Relaxed surfaces of WReCo2B2 (Pmn21)

Miller indices refer to the conventional cell with roughly a = 3.2 Å, b = 5.6 Å, c = 6.5 Å. A slab's termination, or an adsorbate's site, needn't be the most stable one. Unless it was free, the lattice is the bulk crystal's, which may come from another functional.

A (120) slab (20 B, 20 Co, 10 Re and 10 W atoms), relaxed in r2SCAN:
60
Lattice="6.5228 0 0 0 8.5781 0 0 0 24.5442" pbc="T T F"
B 5.678 3.611 7.485
B 4.067 7.931 7.498
Re 5.362 1.436 7.815
W 4.425 5.662 7.762
Co 3.636 3.281 7.912
Co 6.091 7.548 7.972
Co 2.896 0.94 8.072
Co 0.352 5.228 8.11
B 0.894 0.489 8.317
W 1.146 2.795 8.448
B 2.364 4.839 8.385
Re 2.16 7.093 8.483
B 4.063 1.834 9.492
B 5.707 6.087 9.565
Re 5.398 3.741 9.75
W 4.409 8.067 9.777
Co 6.208 1.283 10.084
Co 3.648 5.62 10.071
Co 2.9 3.342 10.194
Co 0.378 7.602 10.254
Re 2.147 0.908 10.525
W 1.146 5.177 10.533
B 2.43 7.16 10.738
B 0.82 2.848 10.765
B 4.095 4.24 11.638
B 5.717 8.502 11.677
W 4.407 1.896 11.845
Re 5.426 6.196 11.893
Co 6.153 3.746 12.197
Co 3.637 8.045 12.177
Co 2.891 5.743 12.347
Co 0.376 1.444 12.367
Re 2.165 3.293 12.651
W 1.145 7.593 12.7
B 2.455 0.987 12.867
B 0.834 5.249 12.907
B 5.692 2.329 13.806
B 4.081 6.641 13.779
Re 5.408 0.003 14.02
W 4.407 4.312 14.011
Co 3.639 1.887 14.29
Co 6.161 6.147 14.351
Co 0.386 3.869 14.473
Co 2.947 8.205 14.46
W 1.148 1.422 14.767
Re 2.136 5.748 14.794
B 2.446 3.402 14.98
B 0.802 7.655 15.052
Re 5.421 2.396 16.061
W 4.408 6.694 16.096
B 4.155 0.422 16.228
B 5.625 4.65 16.159
Co 3.614 4.261 16.434
Co 6.157 8.549 16.472
Co 2.829 1.941 16.572
Co 0.375 6.208 16.632
Re 2.101 8.053 16.729
W 1.163 3.827 16.782
B 0.806 1.558 17.046
B 2.416 5.878 17.06

A (112) slab (20 B, 20 Co, 10 Re and 10 W atoms), relaxed in r2SCAN with the first 18 atoms held:
60
Lattice="6.526 0 0 -3.3595 8.5935 0 0 0 24.4342" pbc="T T F"
B 4.052 1.629 10.579
B 3.131 8.103 10.58
Co 1.941 6.434 10.694
Co -0.286 6.609 11.617
B -1.484 4.942 11.727
B 1.02 2.798 11.755
Re 2.769 4.364 11.968
Re 1.382 8.552 12.094
Co 0.627 0.836 12.211
Co 2.854 1.774 12.244
W 5.251 2.671 12.367
W -2.683 6.868 12.484
B 1.548 6.282 12.703
B -0.891 8.401 12.703
Co 0.358 4.613 12.818
Co -1.869 4.788 13.74
B 3.459 3.121 13.85
B 5.963 0.977 13.878
Co -0.408 1.667 7.48
B 1.497 8.559 7.53
B -2.328 6.475 7.655
Re -0.57 7.947 7.949
Re 1.285 3.526 8.044
Co 3.737 4.534 7.958
Co -0.546 5.454 8.03
B -0.989 3.501 8.155
W 1.866 6.298 8.166
B 1.583 1.313 8.279
W 3.819 1.927 8.274
Co -3.068 8.249 8.402
B 2.633 4.605 9.63
B 0.113 6.744 9.629
Co 1.331 8.459 9.579
Re -0.157 1.783 9.938
Re -2.202 6.175 9.885
Co 2.242 2.645 10.121
Co 4.465 3.607 10.086
W 0.299 4.456 10.203
W 2.236 0.095 10.342
Re 1.206 2.533 14.145
Re -0.204 6.761 14.254
Co 2.192 7.586 14.382
Co -2.072 8.546 14.351
W 3.661 0.857 14.523
W 2.273 5.065 14.563
B -0.038 4.486 14.79
B -2.491 6.592 14.824
Co 5.275 2.803 14.859
Co 3.11 2.997 16.015
Re 6.196 0.771 16.118
B 1.867 1.297 16.153
Re -1.756 4.888 16.237
B 1.182 7.745 16.339
Co 0.708 5.749 16.438
Co 2.943 6.707 16.498
W -1.193 7.629 16.471
W 0.651 3.307 16.564
B 2.525 4.784 16.837
Co 3.774 0.906 16.933
B 5.026 2.599 16.863

A (001) slab (8 B, 8 Co, 4 Re and 4 W atoms), relaxed in r2SCAN with the first 10 atoms held:
24
Lattice="3.2144 0 0 0 5.6794 0 0 0 27.0524" pbc="T T F"
B 0 2.991 11.09
W 1.607 1.264 11.392
Re 1.607 4.091 12.417
B 0 0.114 12.699
Co 0 2.23 13.16
Co 1.607 0.581 13.893
B 1.607 2.688 14.352
W 0 4.415 14.654
Re 0 1.589 15.679
B 1.607 5.565 15.96
Co 1.607 0.54 7.539
B 1.607 2.708 8.003
W 0 4.331 8.161
Re 0 1.595 9.051
B 1.607 5.54 9.457
Co 1.607 3.446 9.96
Co 0 5.093 10.599
Co 1.607 3.451 16.444
Co 0 5.086 17.094
B 0 2.983 17.588
W 1.607 1.24 18.024
Re 1.607 4.18 18.855
B 0 0.024 19.114
Co 0 2.231 19.503

A (103) slab (24 B, 24 Co, 12 Re and 12 W atoms), relaxed in r2SCAN with the first 24 atoms held:
72
Lattice="5.6794 0 0 0 11.642 0 0 0 24.5937" pbc="T T F"
W 1.264 5.618 10.972
W 4.415 11.439 10.972
B 5.565 1.861 11.154
Co 5.098 3.861 11.242
B 0.114 7.682 11.154
Co 0.581 9.682 11.242
Co 3.449 2.119 11.535
Co 2.23 7.94 11.535
B 2.991 4.118 11.622
B 2.688 9.939 11.622
Re 1.589 0.372 11.821
Re 4.091 6.193 11.821
W 1.264 2.956 12.773
W 4.415 8.777 12.773
Co 5.098 1.198 13.043
B 0.114 5.019 12.955
Co 0.581 7.019 13.043
B 5.565 10.84 12.955
Co 2.23 5.277 13.336
Co 3.449 11.098 13.336
B 2.991 1.456 13.423
B 2.688 7.277 13.423
Re 4.091 3.53 13.622
Re 1.589 9.351 13.622
B 0.123 1.314 7.593
W 4.43 5.122 7.588
B 5.556 7.135 7.593
W 1.249 10.943 7.588
Co 0.55 3.37 7.742
Co 5.129 9.191 7.742
Co 2.188 1.633 7.937
Co 3.491 7.454 7.937
B 2.641 3.706 8.032
B 3.039 9.527 8.032
Re 1.553 5.696 8.272
Re 4.126 11.517 8.272
W 4.372 2.467 9.016
W 1.307 8.288 9.016
B 5.583 4.523 9.401
B 0.096 10.344 9.401
Co 0.613 0.719 9.499
Co 5.067 6.54 9.499
B 2.696 0.982 9.813
Co 3.463 4.8 9.767
B 2.984 6.803 9.813
Co 2.216 10.621 9.767
Re 1.607 3.048 10.028
Re 4.073 8.869 10.028
W 1.253 0.281 14.574
W 4.426 6.102 14.574
B 0.069 2.324 14.749
B 5.61 8.145 14.749
Co 0.572 4.328 14.798
Co 5.108 10.149 14.798
Co 2.213 2.569 15.07
Co 3.466 8.39 15.07
B 2.724 4.597 15.175
B 2.955 10.418 15.175
Re 4.112 0.795 15.599
Re 1.568 6.616 15.599
W 4.401 3.421 16.351
W 1.278 9.242 16.351
Co 0.604 1.7 16.612
B 5.573 5.446 16.598
Co 5.076 7.521 16.612
B 0.107 11.267 16.598
Re 1.655 4.023 16.929
Co 3.52 5.717 16.872
Re 4.024 9.844 16.929
Co 2.159 11.538 16.872
B 2.65 1.959 16.952
B 3.029 7.78 16.952
